Relaxed surfaces of Hf8O13Se3 (P1)

Miller indices refer to the conventional cell with roughly a = 11.8 Å, b = 5.1 Å, c = 5.2 Å, alpha = 90.0°, beta = 93.5°, gamma = 90.0°. A slab's termination, or an adsorbate's site, needn't be the most stable one. Unless it was free, the lattice is the bulk crystal's, which may come from another functional.

A (100) slab (Hf8O13Se3), relaxed in r2SCAN with the first 8 atoms held:
24
Lattice="5.125 0 0 -0.045 5.2491 0 0 0 25.069" pbc="T T F"
Hf 2.35 3.361 11.243
Hf 0.127 0.723 11.271
O 0.972 2.332 12.321
O 1.484 4.954 12.334
O 3.609 3.576 12.79
O 4.028 0.951 12.85
Hf 4.917 2.559 14.015
Hf 2.678 5.114 14.028
Se 5.015 0.74 7.47
Se 2.587 3.359 7.479
Hf 5.013 3.234 8.835
Hf 2.601 0.629 8.856
O 1.363 1.878 9.96
O 1.083 4.506 9.957
O 3.922 2.201 10.228
O 3.645 4.842 10.244
O 1.184 1.039 14.872
O 1.313 3.693 15.033
O 3.946 3.99 15.313
O 3.72 1.359 15.398
Hf 0.148 0.11 16.344
Hf 2.257 2.541 16.382
O 0.593 1.883 17.189
Se 2.382 4.713 17.889
